Relaxed structures from a DFT study of N on C's site at the 30° Shockley partial in C (Fd-3m)

They can include metastable forms and reference structures, such as a clean host or a free molecule. Learned potentials proposed many of the starting structures, and made any amorphous part.

The defect in the dipole's cell (C575N, net moment 1 μB), relaxed in r2SCAN:
576
Lattice="13.4648 -12.3769 0.6472 12.7765 12.3769 -0.4994 0 0 10.0687" pbc="T T T"
C 7.856 5.92 -0.176
C 10.813 3.852 -0.055
C 16.621 4.381 -0.072
C 12.255 5.909 -0.052
C 16.61 5.911 -0.082
C 9.328 6.432 -0.109
C 18.056 6.425 -0.123
C 9.341 7.984 -0.091
C 9.402 1.783 -0.022
C 13.779 1.8 0.016
C 10.848 2.31 -0.015
C 15.217 2.321 -0.005
C 15.182 3.859 -0.039
C 12.267 4.368 -0.042
C 13.71 6.421 -0.047
C 13.718 7.961 -0.033
C 10.817 8.487 -0.041
C 15.169 8.47 -0.042
C 10.856 10.03 0.007
C 15.192 10.01 -0.007
C 12.33 10.545 0.032
C 8.116 -0.293 0.134
C 12.4 -0.262 0.087
C 9.508 0.237 0.077
C 13.834 0.256 0.068
C 8.142 -1.855 0.207
C 18.382 -4.357 0.308
C 6.736 -3.945 0.313
C 6.735 -2.457 0.304
C 5.281 -4.433 0.378
C 19.855 -3.826 0.379
C 19.857 -2.248 0.361
C 3.851 -1.86 0.469
C 21.383 -1.774 0.602
C 3.884 -0.282 0.56
C 2.503 0.25 0.623
C 2.629 1.815 0.741
C 25.879 -0.264 0.761
C 24.461 0.265 0.795
C 4.13 2.317 0.804
C 21.521 -0.232 0.864
C 20.363 1.792 0.878
C 21.7 2.365 0.937
C 4.161 3.864 0.863
C 21.68 3.894 0.995
C 5.644 4.36 0.977
C 7.121 6.448 1.045
C 8.607 3.844 1.14
C 18.789 4.388 1.12
C 18.785 5.919 1.115
C 6.026 -0.437 1.202
C 7.183 1.745 1.155
C 8.638 2.295 1.188
C 17.392 2.346 1.214
C 13.002 3.854 1.227
C 17.351 3.875 1.176
C 10.07 4.366 1.18
C 14.449 4.37 1.218
C 10.061 5.914 1.169
C 14.437 5.908 1.208
C 11.526 6.425 1.201
C 15.884 6.422 1.188
C 11.537 7.969 1.218
C 15.888 7.954 1.196
C 13 8.48 1.236
C 14.581 -0.255 1.336
C 18.902 -0.194 1.311
C 11.659 0.251 1.335
C 16.015 0.269 1.31
C 11.594 1.794 1.269
C 15.958 1.811 1.258
C 13.037 2.313 1.261
C 13.035 10.023 1.277
C 14.492 10.537 1.279
C 11.753 -10.544 1.375
C 13.208 -10.028 1.382
C 13.24 -8.485 1.426
C 14.703 -7.974 1.444
C 13.236 -3.859 1.441
C 13.202 -2.318 1.408
C 10.288 -1.817 1.418
C 14.646 -1.798 1.401
C 10.228 -0.273 1.361
C 7.346 0.202 1.352
C 20.229 0.447 1.412
C 10.349 -7.965 1.464
C 10.352 -6.432 1.477
C 14.714 -6.429 1.464
C 11.8 -5.915 1.458
C 16.178 -5.917 1.496
C 11.789 -4.377 1.45
C 16.17 -4.368 1.486
C 8.886 -3.886 1.496
C 17.634 -3.844 1.526
C 8.861 -2.347 1.465
C 17.604 -2.294 1.479
C 19.061 -1.742 1.511
C 19.118 -6.45 1.62
C 7.455 -5.944 1.56
C 7.45 -4.421 1.557
C 6.009 -1.91 1.551
C 20.596 -4.362 1.687
C 4.557 -3.918 1.659
C 4.572 -2.394 1.673
C 22.079 -3.868 1.801
C 4.737 0.213 1.794
C 22.112 -2.321 1.859
C 23.613 -1.82 1.921
C 1.783 -0.271 1.863
C 0.364 0.258 1.898
C 23.739 -0.256 2.037
C 22.356 0.274 2.099
C 4.864 1.765 2.059
C 22.382 1.848 2.174
C 6.385 2.248 2.304
C 6.385 3.824 2.286
C 20.949 4.396 2.289
C 7.856 5.92 2.342
C 19.477 3.92 2.392
C 7.858 4.356 2.357
C 16.619 4.382 2.448
C 16.609 5.914 2.435
C 9.327 6.432 2.409
C 18.055 6.43 2.394
C 9.34 7.985 2.428
C 18.136 0.299 2.54
C 9.393 1.781 2.497
C 13.778 1.8 2.531
C 18.081 1.872 2.505
C 10.845 2.308 2.503
C 15.213 2.321 2.512
N 19.393 2.493 2.533
C 10.811 3.851 2.462
C 15.18 3.86 2.478
C 12.266 4.367 2.475
C 12.255 5.91 2.465
C 13.71 6.422 2.47
C 13.72 7.963 2.483
C 10.815 8.488 2.478
C 15.174 8.473 2.474
C 10.852 10.032 2.527
C 15.205 10.015 2.508
C 13.913 -10.551 2.627
C 12.406 -0.262 2.602
C 16.735 -0.233 2.593
C 9.469 0.239 2.608
C 13.839 0.257 2.584
C 12.324 10.546 2.553
C 11.044 -10.018 2.662
C 15.386 -10.035 2.653
C 11.068 -8.479 2.702
C 15.424 -8.492 2.704
C 12.52 -7.968 2.695
C 12.528 -6.427 2.712
C 9.624 -5.927 2.75
C 13.983 -5.914 2.717
C 9.615 -4.392 2.741
C 13.972 -4.372 2.709
C 11.056 -3.868 2.709
C 15.427 -3.855 2.722
C 11.026 -2.327 2.678
C 15.392 -2.311 2.684
C 8.119 -1.837 2.728
C 12.462 -1.806 2.655
C 16.841 -1.782 2.691
C 8.025 -0.302 2.662
C 16.899 -7.988 2.754
C 8.175 -6.451 2.793
C 16.912 -6.435 2.774
C 18.383 -5.922 2.841
C 18.382 -4.358 2.825
C 6.716 -3.901 2.834
C 6.701 -2.355 2.824
C 5.276 -4.421 2.893
C 19.858 -3.829 2.894
C 19.862 -2.259 2.875
C 3.885 -1.859 2.983
C 21.393 -1.774 3.109
C 3.989 -0.302 3.064
C 2.55 0.246 3.122
C 20.258 0.446 3.187
C 25.867 -0.263 3.289
C 21.574 -0.214 3.317
C 24.447 0.267 3.324
C 2.64 1.811 3.252
C 4.135 2.31 3.316
C 4.164 3.861 3.377
C 21.656 2.399 3.468
C 21.681 3.911 3.515
C 5.645 4.358 3.493
C 20.22 1.914 3.553
C 18.775 5.941 3.641
C 7.121 6.448 3.563
C 7.161 1.738 3.682
C 8.631 2.289 3.707
C 8.603 3.841 3.658
C 13.001 3.854 3.744
C 17.338 3.885 3.707
C 10.068 4.364 3.697
C 14.446 4.371 3.736
C 18.775 4.431 3.657
C 10.061 5.913 3.686
C 14.435 5.908 3.725
C 11.525 6.424 3.718
C 15.881 6.422 3.706
C 11.538 7.969 3.735
C 15.886 7.953 3.715
C 18.97 -0.201 3.77
C 11.662 0.251 3.844
C 16.001 0.268 3.838
C 11.594 1.795 3.784
C 15.933 1.812 3.786
C 13.036 2.313 3.778
C 17.346 2.344 3.751
C 13.001 8.479 3.752
C 13.036 10.022 3.791
C 14.495 10.537 3.792
C 11.742 -10.543 3.897
C 13.203 -10.027 3.901
C 13.237 -8.485 3.944
C 13.201 -2.318 3.926
C 10.29 -1.817 3.93
C 14.643 -1.8 3.92
C 10.235 -0.271 3.869
C 14.575 -0.256 3.86
C 7.271 0.201 3.936
C 10.349 -7.96 3.98
C 14.701 -7.973 3.962
C 10.352 -6.429 3.994
C 14.713 -6.429 3.981
C 11.8 -5.914 3.975
C 16.178 -5.916 4.013
C 11.788 -4.376 3.968
C 16.171 -4.367 4.003
C 8.887 -3.885 4.006
C 13.235 -3.86 3.958
C 17.636 -3.843 4.042
C 8.863 -2.347 3.976
C 17.609 -2.29 3.994
C 19.08 -1.739 4.019
C 19.119 -6.45 4.136
C 7.453 -5.939 4.071
C 7.45 -4.419 4.063
C 20.594 -4.36 4.205
C 4.552 -3.919 4.181
C 4.562 -2.4 4.209
C 5.983 -1.907 4.161
C 22.075 -3.864 4.32
C 22.104 -2.311 4.379
C 23.6 -1.814 4.442
C 1.794 -0.272 4.369
C 4.658 0.219 4.377
C 0.374 0.258 4.403
C 5.97 -0.434 4.524
C 23.69 -0.249 4.57
C 22.249 0.298 4.627
C 4.844 1.775 4.587
C 22.341 1.853 4.701
C 6.378 2.259 4.824
C 6.382 3.828 4.805
C 20.959 4.416 4.807
C 19.53 2.352 4.896
C 19.517 3.901 4.878
C 7.857 4.356 4.875
C 7.856 5.92 4.858
C 9.328 6.432 4.925
C 18.051 6.438 4.913
C 9.34 7.985 4.943
C 18.208 0.297 5.046
C 9.402 1.783 5.012
C 18.109 1.832 4.987
C 10.848 2.31 5.019
C 15.202 2.321 5.033
C 10.812 3.852 4.979
C 15.175 3.862 4.997
C 12.266 4.368 4.993
C 16.613 4.387 4.968
C 12.255 5.91 4.983
C 16.606 5.917 4.954
C 13.709 6.422 4.988
C 13.718 7.962 5.001
C 10.816 8.488 4.992
C 15.169 8.471 4.993
C 10.855 10.031 5.041
C 15.192 10.01 5.028
C 13.916 -10.551 5.14
C 12.398 -0.262 5.121
C 16.767 -0.244 5.098
C 9.508 0.237 5.112
C 13.83 0.256 5.103
C 13.771 1.8 5.052
C 12.329 10.546 5.066
C 11.028 -10.02 5.179
C 15.389 -10.037 5.167
C 11.062 -8.479 5.22
C 15.425 -8.493 5.219
C 12.518 -7.969 5.212
C 12.527 -6.428 5.229
C 13.983 -5.914 5.234
C 13.972 -4.372 5.226
C 11.055 -3.865 5.227
C 15.427 -3.856 5.239
C 11.023 -2.326 5.195
C 15.393 -2.312 5.2
C 8.142 -1.855 5.24
C 12.459 -1.805 5.173
C 16.844 -1.786 5.205
C 8.116 -0.293 5.168
C 16.9 -7.989 5.27
C 8.18 -6.437 5.311
C 16.912 -6.436 5.29
C 9.626 -5.92 5.267
C 9.615 -4.387 5.258
C 18.381 -4.358 5.342
C 6.735 -3.942 5.347
C 6.735 -2.456 5.338
C 18.383 -5.923 5.357
C 5.277 -4.426 5.412
C 19.855 -3.827 5.413
C 19.854 -2.25 5.395
C 3.851 -1.86 5.503
C 21.376 -1.769 5.638
C 3.885 -0.282 5.594
C 2.504 0.251 5.656
C 25.878 -0.263 5.794
C 24.459 0.266 5.828
C 2.629 1.816 5.774
C 4.13 2.317 5.837
C 21.503 -0.217 5.9
C 4.161 3.864 5.897
C 21.666 2.388 6.017
C 21.682 3.912 6.038
C 5.644 4.36 6.012
C 20.228 1.905 6.148
C 18.78 5.935 6.145
C 7.121 6.447 6.079
C 6.026 -0.437 6.236
C 7.183 1.745 6.19
C 8.638 2.295 6.223
C 17.371 2.342 6.246
C 8.607 3.844 6.174
C 17.348 3.88 6.212
C 10.07 4.366 6.215
C 18.784 4.417 6.151
C 10.061 5.914 6.203
C 14.435 5.909 6.243
C 11.525 6.425 6.235
C 15.882 6.424 6.224
C 15.887 7.956 6.232
C 18.891 -0.207 6.35
C 16.008 0.267 6.345
C 11.592 1.795 6.304
C 15.945 1.811 6.29
C 13.034 2.313 6.297
C 13.001 3.854 6.263
C 14.446 4.371 6.254
C 11.537 7.969 6.252
C 13 8.48 6.27
C 13.035 10.023 6.311
C 14.492 10.537 6.313
C 11.746 -10.542 6.409
C 13.206 -10.028 6.413
C 13.201 -2.318 6.443
C 14.644 -1.8 6.435
C 10.228 -0.272 6.396
C 14.578 -0.256 6.37
C 7.347 0.202 6.386
C 11.658 0.251 6.37
C 13.239 -8.485 6.459
C 10.35 -7.96 6.499
C 14.702 -7.974 6.478
C 10.354 -6.427 6.512
C 14.713 -6.43 6.498
C 11.801 -5.913 6.492
C 16.177 -5.918 6.53
C 11.789 -4.376 6.484
C 16.169 -4.37 6.52
C 8.887 -3.883 6.53
C 13.235 -3.859 6.475
C 8.861 -2.346 6.499
C 17.6 -2.299 6.513
C 10.288 -1.816 6.453
C 19.057 -1.749 6.545
C 20.213 0.431 6.495
C 7.455 -5.935 6.595
C 7.45 -4.416 6.591
C 17.632 -3.847 6.56
C 6.009 -1.909 6.585
C 19.118 -6.45 6.654
C 20.596 -4.362 6.721
C 4.556 -3.915 6.695
C 4.572 -2.392 6.708
C 22.079 -3.868 6.834
C 4.737 0.213 6.828
C 22.112 -2.321 6.892
C 1.784 -0.271 6.896
C 0.366 0.258 6.93
C 23.614 -1.82 6.953
C 23.74 -0.256 7.069
C 22.359 0.277 7.13
C 4.865 1.765 7.093
C 22.394 1.855 7.216
C 6.385 2.248 7.338
C 6.385 3.824 7.321
C 20.96 4.425 7.322
C 19.506 2.453 7.382
C 19.503 3.939 7.388
C 7.858 4.356 7.392
C 7.856 5.92 7.376
C 9.327 6.432 7.443
C 18.056 6.432 7.428
C 9.393 1.781 7.532
C 18.097 1.85 7.498
C 10.845 2.308 7.538
C 15.214 2.32 7.546
C 10.811 3.851 7.497
C 15.182 3.86 7.512
C 12.265 4.367 7.51
C 16.622 4.382 7.481
C 12.255 5.91 7.5
C 16.61 5.914 7.47
C 13.71 6.423 7.505
C 9.34 7.985 7.461
C 13.72 7.963 7.518
C 10.815 8.488 7.511
C 15.174 8.474 7.509
C 15.205 10.015 7.543
C 12.406 -0.261 7.637
C 16.731 -0.241 7.627
C 9.469 0.239 7.642
C 13.839 0.257 7.619
C 18.124 0.289 7.569
C 13.778 1.8 7.567
C 10.854 10.031 7.56
C 12.326 10.545 7.586
C 13.916 -10.55 7.659
C 11.052 -10.015 7.695
C 15.387 -10.035 7.685
C 11.072 -8.476 7.736
C 15.425 -8.492 7.737
C 12.522 -7.966 7.729
C 12.529 -6.426 7.746
C 13.972 -4.372 7.744
C 11.058 -3.865 7.744
C 11.027 -2.326 7.712
C 15.39 -2.314 7.718
C 12.462 -1.805 7.69
C 16.837 -1.787 7.725
C 8.025 -0.302 7.696
C 16.9 -7.988 7.788
C 8.184 -6.437 7.828
C 16.912 -6.435 7.808
C 9.629 -5.918 7.784
C 13.983 -5.914 7.751
C 9.618 -4.387 7.776
C 15.426 -3.856 7.756
C 8.119 -1.836 7.763
C 18.383 -5.923 7.875
C 5.276 -4.42 7.929
C 18.382 -4.359 7.859
C 6.716 -3.9 7.869
C 19.858 -3.831 7.929
C 6.701 -2.355 7.859
C 19.863 -2.262 7.909
C 3.885 -1.859 8.018
C 21.399 -1.779 8.142
C 3.99 -0.302 8.099
C 2.551 0.246 8.156
C 20.274 0.431 8.201
C 25.871 -0.264 8.321
C 21.588 -0.223 8.35
C 2.641 1.811 8.286
C 24.454 0.266 8.354
C 4.135 2.309 8.35
C 4.164 3.861 8.411
C 20.259 1.907 8.537
C 21.687 2.395 8.506
C 21.69 3.914 8.546
C 5.645 4.358 8.528
C 7.121 6.448 8.597
C 7.161 1.738 8.717
C 8.631 2.289 8.742
C 8.603 3.841 8.692
C 17.352 3.877 8.733
C 10.068 4.364 8.732
C 18.789 4.411 8.675
C 10.061 5.913 8.721
C 18.783 5.929 8.668
C 15.883 6.421 8.741
C 18.972 -0.203 8.798
C 11.596 1.795 8.819
C 15.951 1.811 8.811
C 13.038 2.313 8.813
C 17.379 2.341 8.766
C 13.003 3.854 8.779
C 14.449 4.37 8.77
C 14.437 5.907 8.76
C 11.526 6.424 8.752
C 11.538 7.968 8.769
C 15.887 7.952 8.75
C 13.001 8.479 8.786
C 13.037 10.022 8.826
C 14.496 10.537 8.827
C 11.76 -10.542 8.926
C 13.212 -10.028 8.931
C 10.235 -0.271 8.904
C 14.577 -0.256 8.895
C 11.663 0.251 8.879
C 16.005 0.266 8.87
C 13.241 -8.484 8.977
C 10.355 -7.957 9.014
C 14.703 -7.973 8.996
C 10.356 -6.427 9.029
C 14.714 -6.428 9.015
C 11.802 -5.912 9.01
C 16.179 -5.916 9.048
C 11.79 -4.375 9.002
C 16.171 -4.367 9.038
C 8.887 -3.884 9.041
C 13.236 -3.859 8.993
C 8.863 -2.346 9.011
C 13.201 -2.318 8.961
C 17.609 -2.292 9.028
C 10.29 -1.816 8.964
C 14.644 -1.799 8.954
C 7.27 0.201 8.971
C 7.457 -5.938 9.104
C 7.451 -4.419 9.098
C 17.637 -3.843 9.077
C 19.081 -1.74 9.052
C 19.119 -6.45 9.171
C 20.595 -4.361 9.24
C 4.553 -3.922 9.217
C 4.562 -2.401 9.244
C 5.983 -1.907 9.196
C 22.077 -3.866 9.354
C 22.109 -2.316 9.413
C 1.795 -0.272 9.403
C 4.658 0.219 9.412
C 0.376 0.258 9.438
C 23.605 -1.817 9.475
C 5.97 -0.434 9.56
C 23.7 -0.254 9.6
C 4.843 1.775 9.622
C 22.27 0.292 9.655
C 22.397 1.851 9.716
C 6.381 3.828 9.839
C 20.963 4.41 9.838
C 6.378 2.259 9.858
C 19.555 2.34 9.874
C 19.528 3.885 9.902
C 7.857 4.356 9.909
C 18.134 1.83 10.013
C 16.772 -0.242 10.13
C 18.216 0.299 10.075
C 13.919 -10.551 10.174
C 11.057 -10.022 10.202
C 15.39 -10.037 10.202
C 12.522 -7.967 10.246
C 11.024 -2.326 10.23
C 15.395 -2.311 10.234
C 12.46 -1.805 10.208
C 16.847 -1.784 10.239
C 11.07 -8.48 10.252
C 15.426 -8.493 10.253
C 16.9 -7.989 10.305
C 8.182 -6.441 10.345
C 12.529 -6.427 10.263
C 16.912 -6.435 10.324
C 9.627 -5.921 10.302
C 13.984 -5.914 10.269
C 9.615 -4.388 10.293
C 13.973 -4.371 10.261
C 11.056 -3.866 10.261
C 15.428 -3.855 10.273
C 18.383 -5.923 10.392
